Relaxed crystal structures

CdAlAsS (R3m), relaxed in r2SCAN:
{"group": "R3m", "cell": {"a": 4.057, "c": 20.079}, "sites": [["Cd", "3a", 0, 0, 0], ["Al", "3a", 0, 0, 0.4997], ["As", "3a", 0, 0, 0.8707], ["S", "3a", 0, 0, 0.3857]]}

ZnAlSbS (R3m), relaxed in r2SCAN:
{"group": "R3m", "cell": {"a": 4.149, "c": 19.857}, "sites": [["Zn", "3a", 0, 0, 0], ["Al", "3a", 0, 0, 0.4867], ["Sb", "3a", 0, 0, 0.8694], ["S", "3a", 0, 0, 0.3709]]}

CdAlAsTe (R3m), relaxed in r2SCAN:
{"group": "R3m", "cell": {"a": 4.237, "c": 21.79}, "sites": [["Cd", "3a", 0, 0, 0], ["Al", "3a", 0, 0, 0.5162], ["As", "3a", 0, 0, 0.8805], ["Te", "3a", 0, 0, 0.3947]]}
